Relaxed structures from a DFT study of a vacancy of O in HfSiO4 (I41/amd)

They can include metastable forms and reference structures, such as a clean host or a free molecule. Learned potentials proposed many of the starting structures, and made any amorphous part.

A periodic cell (Hf30O119Si30, charge +2), relaxed in r2SCAN:
179
Lattice="9.8719 3.2906 8.956 3.2906 -9.8719 -8.956 -3.2906 9.8719 -8.956" pbc="T T T"
O 0.001 1.24 -16.166
Si 0.005 0.059 -14.995
O 1.26 -3.347 -14.504
O 1.219 0.056 -13.91
Hf 3.283 0.016 -13.441
Si -0.002 3.3 -13.408
O 3.284 -2.222 -13.092
O 3.28 2.071 -13.014
O 0.008 2.081 -12.351
O -0.004 4.516 -12.349
Si 3.281 3.292 -11.937
Si 3.289 -3.204 -11.831
O 2.076 -0.032 -11.551
O 4.488 -0.027 -11.532
O -2.078 6.547 -11.516
Si 3.293 -5.887 -10.942
O 2.069 3.304 -10.859
O 4.499 3.291 -10.868
O 2.066 -3.129 -10.787
O 4.512 -3.132 -10.787
Hf 6.56 3.289 -10.451
Si 3.277 0.021 -10.45
Hf 0 3.298 -10.434
O 6.594 -1.211 -10.022
O 0.007 1.226 -10.028
O 6.585 1.214 -10.031
O 0.003 5.378 -10.042
O 3.292 -5.353 -9.436
O 3.271 1.245 -9.389
O 3.306 5.381 -9.368
O 3.283 -1.16 -9.333
Hf 3.292 3.311 -8.954
Si 0 6.599 -8.991
Hf 3.291 -3.194 -8.9
Si 6.584 0.005 -8.948
O 1.215 -3.292 -8.51
O 5.364 -3.284 -8.509
O 5.371 3.285 -8.544
O 7.809 3.282 -8.546
O 1.215 3.35 -8.515
O 5.289 -6.622 -7.933
O 1.204 -0.007 -7.878
O 5.37 0.011 -7.872
O 7.804 0.003 -7.872
O -1.214 6.598 -7.905
O 1.214 6.609 -7.907
Si 6.588 -3.289 -7.45
Hf 3.29 0.044 -7.458
Si 6.587 3.288 -7.47
Hf 3.319 6.584 -7.474
Hf 3.289 -6.473 -7.365
Si 0.002 3.34 -7.443
O 9.887 2.07 -7.056
O 3.289 -4.458 -7.031
O 3.287 -2.04 -7.027
O 3.288 2.099 -7.05
O 3.3 4.523 -7.045
O 6.567 -4.509 -6.38
O 6.6 -2.075 -6.376
O 0.002 2.079 -6.408
O 6.592 2.079 -6.389
O 6.58 4.51 -6.402
O -0.011 8.693 -6.409
O -0.001 4.527 -6.296
Hf 0.007 6.659 -6.096
Hf 6.596 -6.57 -5.961
Hf 6.585 0.001 -5.963
Si 3.295 3.31 -5.969
Hf 6.56 6.567 -5.954
Si 3.287 -3.243 -5.943
O 2.068 0.014 -5.558
O 4.505 0.015 -5.553
O 8.689 -0.018 -5.553
O 4.494 -6.563 -5.55
O 2.034 6.539 -5.546
O 4.482 6.575 -5.549
O 8.664 6.594 -5.549
O 8.669 3.356 -4.951
O 2.068 -3.276 -4.884
O 4.506 -3.27 -4.883
O 8.666 -3.304 -4.883
O 2.069 3.294 -4.9
O 4.506 3.304 -4.893
O 2.057 9.862 -4.895
Hf 6.586 -3.284 -4.47
Si 3.286 0.008 -4.484
Si 9.905 -0.01 -4.474
Hf 0.006 3.132 -4.544
Hf 6.589 3.289 -4.494
Si 3.26 6.573 -4.475
O 6.578 -5.371 -4.062
O 6.59 -1.21 -4.063
O -0.005 1.158 -4.103
O 6.597 1.218 -4.067
O 6.582 5.362 -4.069
O 6.578 7.78 -4.055
O 9.876 -5.381 -3.402
O 3.271 -1.203 -3.405
O 9.926 -1.213 -3.382
O 3.289 1.219 -3.403
O 9.888 1.227 -3.428
O -0.003 5.087 -3.357
O 3.241 5.366 -3.388
O 3.277 7.792 -3.404
Hf 3.292 -3.279 -2.986
Hf 9.863 -3.308 -2.977
Si 6.59 0.005 -2.989
Hf 3.31 3.286 -2.982
Hf 9.865 3.296 -3.008
Si 6.584 6.565 -2.978
Hf 3.284 9.862 -2.98
O 5.367 -3.283 -2.563
O 7.796 -3.28 -2.571
O 5.375 3.295 -2.574
O 7.802 3.286 -2.588
O 5.36 9.836 -2.563
O 11.923 -3.457 -2.518
O 1.245 3.129 -2.526
O 1.191 0.04 -1.873
O 5.373 -0.001 -1.915
O 7.802 0.005 -1.911
O 5.367 6.562 -1.907
O 7.798 6.564 -1.901
Si 6.585 -3.281 -1.493
Hf 3.309 0.02 -1.509
Hf 9.856 0.014 -1.475
Si 6.59 3.28 -1.502
Hf 3.307 6.594 -1.475
Si 6.577 9.795 -1.501
O 9.834 -4.515 -1.071
O 3.276 -2.055 -1.094
O 9.912 -2.075 -1.074
O 3.329 2.077 -1.073
O 9.853 2.086 -1.086
O 3.25 4.512 -1.077
O 6.595 -2.07 -0.413
O 6.579 2.069 -0.42
O 6.59 4.488 -0.417
O 6.575 8.616 -0.398
O 6.577 11.016 -0.413
Si 9.906 -3.296 -0.005
Hf 6.579 -0.001 0.001
Si 3.259 3.294 -0.006
Si 9.864 3.295 -0.005
Hf 6.583 6.547 0.01
Hf 6.578 12.969 -0.019
O 2.061 0.018 0.402
O 4.498 0.009 0.405
O 8.654 -0.012 0.424
O 4.508 6.571 0.424
O 8.659 6.625 0.442
O 11.166 -3.34 1.023
O 8.701 -3.273 1.09
O 4.463 3.314 1.086
O 8.651 3.281 1.076
Si 3.283 0.043 1.471
Si 9.864 -0.021 1.504
Hf 6.569 3.275 1.486
Hf 6.569 9.813 1.52
O 6.565 -1.225 1.918
O 6.568 1.205 1.909
O 6.584 5.346 1.915
O 6.584 7.771 1.923
O 9.881 -1.238 2.576
O 3.289 1.237 2.564
O 9.856 1.191 2.585
Si 6.57 -0.007 2.989
Hf 9.866 3.243 2.959
Si 6.585 6.555 2.996
O 5.364 3.277 3.405
O 7.796 3.274 3.397
O 7.784 -0.009 4.067
O 7.811 6.563 4.064
Hf 9.86 -0.021 4.487
Si 6.585 3.276 4.477
O 9.869 2.048 4.929
O 6.587 2.066 5.559
Si 9.868 3.278 5.979
O 8.675 3.323 7.085

A periodic cell (Hf30O119Si30), relaxed in r2SCAN:
179
Lattice="9.8719 3.2906 8.956 3.2906 -9.8719 -8.956 -3.2906 9.8719 -8.956" pbc="T T T"
O 0.001 1.212 -16.002
Si 0 -0.002 -14.924
O 1.215 -3.29 -14.508
O 1.214 -0.003 -13.847
Hf 3.29 0.004 -13.431
Si 0.002 3.289 -13.439
O 3.292 -2.075 -13.016
O 3.291 2.077 -13.012
O -0.002 2.074 -12.36
O 0 4.504 -12.36
Si 3.29 -3.291 -11.942
Si 3.291 3.293 -11.939
O 2.074 0 -11.521
O 4.505 0.008 -11.523
O -2.079 6.58 -11.524
O 2.074 -3.294 -10.867
O 4.504 -3.291 -10.866
O 2.078 3.285 -10.861
O 4.51 3.313 -10.868
Si 3.289 -6.584 -10.453
Hf -0.001 3.289 -10.45
Si 3.29 0.002 -10.446
Hf 6.581 3.249 -10.439
O 6.578 -1.218 -10.036
O -0.008 1.212 -10.029
O 6.578 1.202 -10.024
O 0.001 5.367 -10.033
O 3.3 -7.798 -9.376
O 3.284 -5.368 -9.379
O 3.287 -1.214 -9.373
O 3.293 1.218 -9.371
O 3.283 5.367 -9.376
Hf 3.29 -3.291 -8.958
Si 6.577 -0.017 -8.95
Hf 3.288 3.293 -8.953
Si 0 6.581 -8.956
O 1.212 -3.297 -8.543
O 5.364 -3.29 -8.54
O 1.214 3.291 -8.538
O 5.367 3.289 -8.535
O 7.796 3.287 -8.535
O 5.37 -6.578 -7.881
O 1.209 0 -7.879
O 5.362 -0.008 -7.876
O 7.793 -0.006 -7.877
O -1.214 6.583 -7.88
O 1.216 6.582 -7.88
Hf 3.299 -6.584 -7.467
Si 6.58 -3.291 -7.465
Hf 3.28 0 -7.458
Si -0.001 3.292 -7.463
Si 6.581 3.284 -7.458
Hf 3.293 6.585 -7.469
O 3.285 -4.507 -7.05
O 3.285 -2.078 -7.048
O 3.291 2.078 -7.044
O 9.872 2.075 -7.045
O 3.292 4.508 -7.047
O 6.577 -4.502 -6.386
O 6.582 -2.078 -6.385
O 0.002 2.08 -6.385
O 6.58 2.07 -6.384
O -0.003 4.507 -6.387
O 6.583 4.498 -6.383
O 0.002 8.659 -6.385
Hf 6.605 -6.578 -5.96
Si 3.285 -3.293 -5.973
Hf 6.576 -0.002 -5.967
Si 3.294 3.294 -5.97
Hf 0.002 6.584 -5.97
Hf 6.585 6.573 -5.983
O 4.509 -6.582 -5.556
O 2.068 0.001 -5.553
O 4.5 -0.001 -5.55
O 8.655 -0.001 -5.551
O 2.079 6.585 -5.556
O 4.509 6.586 -5.565
O 8.658 6.581 -5.563
O 2.072 -3.294 -4.895
O 4.5 -3.29 -4.896
O 8.66 -3.303 -4.89
O 2.08 3.297 -4.894
O 4.507 3.292 -4.892
O 8.658 3.286 -4.891
O 2.077 9.884 -4.888
Hf 6.571 -3.293 -4.481
Si 3.282 0.002 -4.477
Si 9.871 -0.004 -4.478
Hf 0.01 3.29 -4.481
Hf 6.582 3.289 -4.47
Si 3.296 6.593 -4.481
O 6.569 -5.362 -4.056
O 6.582 -1.218 -4.059
O 0.011 1.218 -4.056
O 6.579 1.212 -4.058
O -0.003 5.366 -4.061
O 6.583 5.368 -4.065
O 6.581 7.796 -4.066
O 3.285 -1.214 -3.4
O 9.872 -1.229 -3.406
O 3.286 1.217 -3.399
O 9.871 1.205 -3.395
O 3.296 5.375 -3.405
O 3.295 7.81 -3.408
Hf 3.287 -3.291 -2.985
Hf 9.872 -3.291 -3.012
Si 6.58 -0.003 -2.983
Hf 3.295 3.295 -2.982
Hf 9.869 3.288 -2.981
Si 6.582 6.583 -2.989
Hf 3.289 9.904 -2.996
O 5.368 -3.284 -2.571
O 7.801 -3.309 -2.576
O 11.944 -3.311 -2.576
O 1.215 3.297 -2.571
O 5.369 3.292 -2.564
O 7.794 3.289 -2.564
O 5.362 9.878 -2.568
O 1.21 -0.005 -1.904
O 5.365 -0.002 -1.908
O 7.797 -0.006 -1.91
O 5.368 6.583 -1.912
O 7.796 6.583 -1.912
Si 6.584 -3.291 -1.496
Hf 3.29 0.002 -1.491
Hf 9.87 -0.006 -1.488
Si 6.582 3.29 -1.48
Hf 3.292 6.586 -1.498
Si 6.578 9.873 -1.492
O 9.873 -4.528 -1.162
O 3.29 -2.076 -1.076
O 9.874 -2.1 -1.096
O 3.295 2.078 -1.073
O 9.865 2.072 -1.071
O 3.297 4.507 -1.074
O 6.589 -2.076 -0.42
O 6.582 2.073 -0.411
O 6.581 4.508 -0.411
O 6.58 8.66 -0.415
O 6.575 11.09 -0.418
Si 9.875 -3.328 -0.036
Hf 0.003 0.002 0.003
Hf 6.58 0.007 0.002
Si 3.297 3.293 0.005
Si 9.863 3.288 0.006
Hf 6.58 6.578 -0.003
O 2.077 0.001 0.42
O 4.505 0 0.419
O 8.658 -0.007 0.413
O 4.504 6.586 0.416
O 8.657 6.584 0.416
O 8.662 -3.33 1.045
O 11.087 -3.331 1.046
O 4.51 3.291 1.087
O 8.65 3.288 1.088
Si 3.292 0.003 1.496
Si 9.87 -0.005 1.492
Hf 6.58 3.297 1.543
Hf 6.58 9.873 1.493
O 6.584 -1.209 1.914
O 6.581 1.22 1.914
O 6.581 5.38 1.901
O 6.582 7.803 1.917
O 9.87 -1.226 2.559
O 3.294 1.216 2.573
O 9.866 1.208 2.57
Si 6.581 0.01 2.99
Hf 9.844 3.292 2.995
Si 6.581 6.583 2.982
O 5.375 3.341 3.434
O 7.785 3.341 3.434
O 7.794 0.012 4.066
O 7.792 6.569 4.067
Hf 9.869 0 4.478
Si 6.58 3.506 4.59
O 9.869 2.076 4.899
O 6.58 2.15 5.57
Si 9.87 3.292 5.972
O 8.65 3.313 7.044
